Relaxed surfaces of CrRe2P15B9CaNa2 (Cm)

Miller indices refer to the conventional cell with roughly a = 5.5 Å, b = 9.6 Å, c = 15.3 Å, beta = 90.0°. A slab's termination, or an adsorbate's site, needn't be the most stable one. Unless it was free, the lattice is the bulk crystal's, which may come from another functional.

A (001) slab (18 B, 2 Ca, 2 Cr, 4 Na, 30 P and 4 Re atoms), relaxed in r2SCAN with the first 30 atoms held:
60
Lattice="5.5876 0 0 0.0006 9.6777 0 0 0 30.3145" pbc="T T F"
P 3.782 0.006 12.417
P 0.898 1.567 12.417
P 3.692 3.284 12.422
P 0.988 4.845 12.417
P 3.692 6.406 12.417
P 0.898 8.123 12.422
Cr 5.583 0.007 13.873
Re 2.79 1.618 13.873
Re 5.586 3.232 13.873
Cr 2.79 4.846 13.873
Re 5.584 6.457 13.873
Re 2.792 8.071 13.873
P 3.782 0.006 15.319
P 0.897 1.566 15.319
P 3.691 3.284 15.317
P 0.989 4.845 15.319
P 3.692 6.405 15.319
P 0.898 8.123 15.317
B 3.729 0.006 17.269
B 0.924 1.612 17.269
B 3.718 3.239 17.266
B 0.936 4.845 17.269
B 3.718 6.451 17.269
B 0.924 8.077 17.266
P 5.585 0.005 17.934
P 2.791 1.62 17.91
P 5.583 3.232 17.91
P 2.791 4.844 17.934
P 5.585 6.459 17.91
P 2.79 8.071 17.91
Na 4.551 1.527 7.736
Na 1.746 3.53 7.691
Ca 1.007 7.945 7.809
P 2.766 1.631 9.8
P 5.564 3.232 9.801
P 2.8 4.873 9.75
P 5.581 6.429 9.814
P 2.824 8.076 9.814
P 0.004 9.673 9.8
B 3.723 0.02 10.435
B 0.916 1.615 10.442
B 3.703 3.252 10.439
B 0.948 4.835 10.443
B 3.723 6.454 10.442
B 0.938 8.058 10.483
B 2.777 1.613 19.885
B 5.556 3.249 19.877
B 2.785 4.843 19.887
B 0.017 6.481 19.895
B 2.799 8.053 19.883
B 0.014 9.673 19.9
P 4.65 1.617 20.511
P 1.809 3.225 20.516
P 4.663 4.892 20.526
P 1.859 6.436 20.568
P 4.665 8.07 20.562
P 1.889 9.673 20.553
Ca 3.648 3.348 22.435
Na 0.086 0.12 22.628
Na 2.871 7.779 22.66

A (001) slab (9 B, 1 Ca, 1 Cr, 2 Na, 15 P and 2 Re atoms), relaxed in r2SCAN with the first 12 atoms held:
30
Lattice="5.5873 0 0 2.7937 4.8391 0 0 0 28.0607" pbc="T T F"
Cr 5.579 0 11.619
Re 2.787 1.614 11.619
Re 5.581 3.225 11.619
P 1.795 0 13.063
P 4.679 1.56 13.065
P 7.473 3.279 13.065
B 1.848 0 15.012
B 4.653 1.606 15.015
B 7.447 3.233 15.015
P 5.581 0 15.68
P 2.786 1.612 15.656
P 5.58 3.227 15.656
P 5.581 0 7.538
P 2.787 1.613 7.634
P 5.58 3.226 7.634
B 1.842 0 8.148
B 4.656 1.601 8.146
B 7.45 3.238 8.146
P 1.793 0 10.168
P 4.68 1.559 10.166
P 7.474 3.28 10.166
B 0.014 0 17.643
B 2.776 1.594 17.627
B 5.569 3.245 17.627
P 3.759 0 18.304
P 6.491 1.655 18.303
P 3.697 3.184 18.303
Ca 1.848 0 20.212
Na 4.643 1.614 20.939
Na 7.437 3.226 20.939
